Relaxed surfaces of ScAuGe (P63mc)

Miller indices refer to the conventional cell with roughly a = 4.3 Å, c = 6.8 Å. A slab's termination, or an adsorbate's site, needn't be the most stable one. Unless it was free, the lattice is the bulk crystal's, which may come from another functional.

A (10-12) slab (10 Au, 10 Ge and 10 Sc atoms), relaxed in LDA with the first 8 atoms held:
30
Lattice="4.2691 0 0 0 9.9931 0 0 0 26.1679" pbc="T T F"
Ge 2.135 6.772 11.257
Au 2.135 4.502 12.424
Ge 0 9.945 12.915
Sc 2.135 1.788 13.103
Sc 0 6.785 13.103
Au 2.135 8.587 13.253
Ge 0 4.037 13.744
Au 0 1.766 14.911
Ge 0 5.558 7.815
Au 2.135 0.665 7.917
Sc 0 2.406 8.172
Sc 2.135 7.312 8.158
Au 2.135 4.357 8.459
Ge 0 9.469 8.64
Au 0 7.232 9.956
Ge 2.135 2.666 10.371
Sc 0 4.511 10.631
Sc 2.135 9.499 10.616
Au 0 1.305 10.734
Ge 2.135 7.238 15.374
Sc 2.135 4.175 15.499
Sc 0 8.998 15.699
Au 0 5.905 15.796
Ge 2.135 1.437 16.232
Au 2.135 9.453 17.772
Sc 0 1.478 17.966
Sc 2.135 6.552 18.04
Au 2.135 3.38 18.054
Ge 0 4.679 18.139
Ge 0 8.371 18.494

A (10-12) slab (20 Au, 20 Ge and 20 Sc atoms), relaxed in LDA with the first 22 atoms held:
60
Lattice="8.5383 0 0 0 9.9931 0 0 0 27.3348" pbc="T T F"
Au 2.135 4.502 12.424
Au 6.404 4.502 12.424
Ge 0 9.945 12.915
Ge 4.269 9.945 12.915
Sc 2.135 1.788 13.103
Sc 6.404 1.788 13.103
Sc 0 6.785 13.103
Sc 4.269 6.785 13.103
Au 2.135 8.587 13.253
Au 6.404 8.587 13.253
Ge 0 4.037 13.744
Ge 4.269 4.037 13.744
Au 0 1.766 14.911
Au 4.269 1.766 14.911
Ge 2.135 7.209 15.402
Ge 6.404 7.209 15.402
Sc 2.135 4.049 15.59
Sc 6.404 4.049 15.59
Sc 0 9.046 15.59
Sc 4.269 9.046 15.59
Au 0 5.851 15.74
Au 4.269 5.851 15.74
Ge 4.292 5.535 7.841
Ge 8.515 5.535 7.841
Au 2.134 0.486 7.923
Sc 2.134 7.32 8.166
Sc 6.404 7.284 8.181
Sc 0.089 2.385 8.252
Sc 4.178 2.385 8.253
Au 6.403 4.244 8.421
Au 2.135 4.371 8.48
Ge 4.407 9.517 8.604
Ge 8.399 9.519 8.602
Au 0.02 7.289 9.964
Au 4.248 7.286 9.965
Ge 2.134 2.661 10.39
Ge 6.403 2.655 10.374
Sc 0.002 4.545 10.635
Sc 4.266 4.543 10.635
Sc 2.133 9.482 10.604
Sc 6.404 9.498 10.572
Au 4.274 1.295 10.747
Au 8.532 1.295 10.746
Ge 2.134 6.768 11.274
Ge 6.404 6.774 11.26
Ge 2.147 1.32 16.199
Ge 6.392 1.324 16.203
Au 2.087 9.162 17.474
Au 6.45 9.164 17.474
Sc 4.269 1.231 18.006
Sc 0.003 1.402 17.952
Ge 0.005 4.476 18.045
Au 2.161 3.204 18.08
Au 6.384 3.21 18.082
Sc 2.485 6.442 18.057
Sc 6.055 6.445 18.057
Ge 4.271 4.476 18.165
Ge 4.269 8.498 18.615
Ge 8.537 9.017 19.022
Au 0 6.631 19.251

A (0001) slab (8 Au, 8 Ge and 8 Sc atoms), relaxed in LDA with the first 10 atoms held:
24
Lattice="4.2691 0 0 0 7.3944 0 0 0 28.3439" pbc="T T F"
Au 2.135 1.232 12.134
Au 0 4.93 12.134
Ge 0 2.465 12.798
Ge 2.135 6.162 12.798
Sc 0 0 14.172
Sc 2.135 3.697 14.172
Au 0 2.465 15.495
Au 2.135 6.162 15.495
Ge 2.135 1.232 16.159
Ge 0 4.93 16.159
Sc 0 0.007 7.878
Au 2.135 6.104 8.804
Au 0 2.471 9.164
Ge 2.135 1.172 9.353
Ge 0 4.943 9.37
Sc 2.135 3.732 10.694
Sc 0 7.377 10.925
Sc 2.135 3.679 17.473
Sc 0 7.388 17.677
Au 2.135 1.241 18.925
Au 0 4.874 18.862
Ge 2.135 6.184 19.535
Ge 0 2.354 19.711
Sc 2.135 3.745 20.504

A (10-13) slab (12 Au, 12 Ge and 12 Sc atoms), relaxed in LDA with the first 15 atoms held:
36
Lattice="4.2691 0 0 2.1346 12.9695 0 0 0 26.0779" pbc="T T F"
Ge 4.269 2.408 10.963
Ge 4.269 8.365 11.282
Au 2.135 6.967 11.354
Au 2.135 12.925 11.673
Sc 2.135 10.132 11.819
Sc 2.135 2.066 12.777
Ge 4.269 12.215 12.879
Ge 2.135 5.203 13.199
Au 4.269 3.806 13.27
Au 4.269 9.763 13.589
Sc 4.269 6.97 13.735
Sc 2.135 11.874 14.693
Ge 2.135 9.053 14.795
Ge 4.269 2.042 15.115
Au 2.135 0.644 15.186
Ge 2.135 1.993 7.406
Au 4.27 0.755 7.913
Sc 4.269 3.652 8.047
Au 4.269 6.84 8.437
Ge 2.135 5.552 8.973
Sc 2.135 8.463 9.005
Ge 2.134 11.546 9.217
Au 4.269 10.289 9.626
Sc 2.135 0.286 9.784
Au 2.135 3.126 9.822
Sc 4.269 5.223 10.892
Sc 2.135 3.784 15.611
Au 2.134 6.627 15.558
Sc 4.269 8.934 16.564
Ge 4.269 6.144 16.883
Au 2.134 10.642 17.054
Ge 4.269 11.96 17.269
Au 4.269 3.587 17.443
Sc 4.269 0.774 17.586
Sc 2.135 5.281 18.296
Ge 2.135 2.591 18.498

A (10-11) slab (20 Au, 20 Ge and 20 Sc atoms), relaxed in LDA with the first 30 atoms held:
60
Lattice="7.963 0 0 -2.2888 8.2258 0 0 0 31.0975" pbc="T T F"
Ge 6.21 1.728 12.089
Ge 5.066 5.841 12.089
Sc 3.389 3.159 12.212
Sc 2.244 7.271 12.212
Ge 2.228 0.62 12.629
Ge 1.084 4.733 12.629
Au 0.524 2.361 13.389
Au -0.62 6.474 13.389
Sc 6.226 3.948 13.831
Sc 5.081 8.061 13.831
Au 4.505 1.254 13.929
Au 3.361 5.367 13.929
Ge 3.921 3.307 15.329
Ge 2.777 7.42 15.329
Sc 2.244 0.624 15.451
Sc 1.1 4.737 15.451
Ge -0.06 2.199 15.869
Ge -1.205 6.312 15.869
Au 6.198 3.94 16.629
Au 5.054 8.053 16.629
Sc 5.081 1.414 17.071
Sc 3.937 5.527 17.071
Au 2.217 2.832 17.169
Au 1.072 6.945 17.169
Ge 2.777 0.773 18.568
Ge 1.632 4.886 18.568
Sc -0.045 2.203 18.691
Sc -1.189 6.316 18.691
Ge 5.614 3.778 19.108
Ge 4.47 7.891 19.108
Au -1.253 6.298 7.974
Ge 0.46 0.348 8.761
Ge -0.568 4.052 8.757
Sc 5.694 1.577 9.077
Sc 4.379 5.658 9.141
Ge 2.239 7.3 9.337
Ge 3.427 3.138 9.36
Au 2.816 0.787 10.069
Au 1.679 4.893 10.067
Sc 0.576 2.378 10.58
Sc -0.581 6.481 10.605
Au 5.736 3.818 10.754
Au 4.584 7.916 10.754
Au 3.931 5.547 19.892
Au 5.133 1.407 19.981
Sc 2.893 3.015 20.165
Sc 1.617 7.105 20.268
Au 1.103 0.207 20.402
Au -0.107 4.493 20.397
Ge 0.594 2.373 21.577
Sc 5.577 3.902 21.982
Sc 4.482 7.768 21.959
Ge -0.902 6.399 22.097
Ge 3.368 5.431 22.496
Ge 4.634 1.2 22.618
Au 2.976 3.021 22.876
Au 1.496 7.068 22.934
Sc 1.719 0.67 23.284
Sc 0.684 4.417 23.255
Au 6.961 1.922 23.462

A (20-23) slab (16 Au, 16 Ge and 16 Sc atoms), relaxed in LDA with the first 20 atoms held:
48
Lattice="4.2691 0 0 2.1346 17.4287 0 0 0 25.5945" pbc="T T F"
Ge 2.135 17.395 10.616
Au 4.269 7.777 10.669
Au 4.269 11.938 10.906
Sc 2.135 10.133 11.015
Sc 4.269 5.188 11.728
Ge 2.135 3.344 11.804
Ge 2.135 7.505 12.042
Au 2.135 15.315 12.095
Au 4.269 2.047 12.332
Sc 2.135 0.242 12.441
Ge 4.269 10.881 13.23
Sc 2.135 12.726 13.154
Au 2.135 5.424 13.52
Ge 4.269 15.043 13.467
Au 2.135 9.585 13.758
Sc 4.269 7.78 13.867
Sc 2.135 2.835 14.58
Ge 4.269 0.991 14.656
Ge 4.269 5.152 14.893
Au 4.269 12.962 14.946
Ge 4.269 15.784 7.431
Sc 4.269 0.21 7.484
Ge 2.135 2.228 7.729
Au 2.135 10.889 8.213
Sc 4.269 12.664 8.198
Au 2.135 14.679 8.23
Ge 4.269 5.731 8.87
Sc 2.135 7.461 8.938
Ge 4.269 9.81 9.07
Au 2.135 0.26 9.369
Au 2.135 4.429 9.367
Sc 4.269 2.635 9.539
Ge 2.135 13.211 10.316
Sc 4.269 15.072 10.348
Sc 2.135 15.429 15.198
Au 4.269 17.177 15.245
Sc 4.269 10.31 16.015
Ge 2.135 12.838 16.289
Ge 2.135 8.533 16.367
Au 4.269 3.211 16.452
Au 4.269 7.227 16.467
Sc 2.135 5.322 16.678
Sc 4.269 0.592 17.469
Ge 2.135 2.569 17.658
Au 2.135 10.783 17.683
Ge 4.269 16.258 17.721
Sc 4.269 13.152 17.943
Au 2.134 14.969 17.862

A (11-23) slab (14 Au, 14 Ge and 14 Sc atoms), relaxed in LDA with the first 15 atoms held:
42
Lattice="7.3944 0 0 3.6972 9.284 0 0 0 25.5787" pbc="T T F"
Ge 9.859 8.741 10.999
Sc 3.697 5.831 11.174
Au 2.465 2.883 11.314
Ge 4.93 3.363 11.772
Sc 3.697 0.453 11.947
Au 8.627 6.789 12.087
Ge 6.162 7.269 12.544
Sc 7.394 4.358 12.719
Au 6.162 1.41 12.859
Ge 1.232 1.891 13.317
Sc 3.697 8.264 13.492
Au 4.93 5.316 13.632
Ge 2.465 5.797 14.09
Sc 3.697 2.886 14.265
Au 6.162 9.222 14.405
Ge 5.923 2.586 7.685
Au 0.919 2.112 7.891
Sc 3.66 8.819 8.238
Ge 5.043 6.448 8.498
Au 2.542 6.237 8.66
Sc 3.631 3.407 8.807
Au 4.981 0.694 9.133
Ge 2.507 0.91 9.418
Sc 7.406 7.306 9.593
Au 6.054 4.431 9.704
Ge 8.535 4.787 10.151
Sc 7.337 1.985 10.439
Au 4.945 8.274 10.563
Ge 4.941 0.494 14.854
Sc 7.449 6.787 14.964
Au 8.641 3.836 15.154
Ge 6.107 4.34 15.703
Sc 7.51 1.415 15.906
Au 9.801 7.921 16.007
Ge 4.789 8.331 16.558
Au 4.878 2.423 16.696
Sc 3.418 5.376 16.709
Sc 7.217 9.231 17.173
Ge 2.436 2.697 17.294
Au 6.142 6.414 17.257
Sc 7.853 4.29 17.829
Ge 8.597 6.815 17.935

A (0001) slab (12 Au, 12 Ge and 12 Sc atoms), relaxed in LDA with the first 15 atoms held:
36
Lattice="7.3944 0 0 3.6972 6.4037 0 0 0 28.3439" pbc="T T F"
Au 4.93 0 12.134
Au 1.232 2.135 12.134
Au 4.93 4.269 12.134
Ge 2.465 0 12.798
Ge 6.162 2.135 12.798
Ge 2.465 4.269 12.798
Sc 0 0 14.172
Sc 3.697 2.135 14.172
Sc 7.394 4.269 14.172
Au 2.465 0 15.495
Au 6.162 2.135 15.495
Au 2.465 4.269 15.495
Ge 4.93 0 16.159
Ge 1.232 2.135 16.159
Ge 4.93 4.269 16.159
Sc 0 0 7.994
Au 2.465 0 9.161
Au 6.162 2.134 9.161
Au 2.465 4.269 9.161
Ge 4.91 0 9.338
Ge 1.242 2.151 9.338
Ge 4.939 4.252 9.338
Sc 3.697 2.135 10.719
Sc 7.394 4.269 10.719
Sc 0 0 10.933
Sc 3.697 2.135 17.478
Sc 7.394 4.269 17.478
Sc 0 0 17.639
Au 4.886 0 18.896
Au 1.254 2.173 18.896
Au 4.952 4.231 18.896
Ge 2.351 0 19.675
Ge 6.219 2.036 19.675
Ge 2.522 4.368 19.675
Sc 3.697 2.135 20.52
Sc 7.394 4.269 20.52
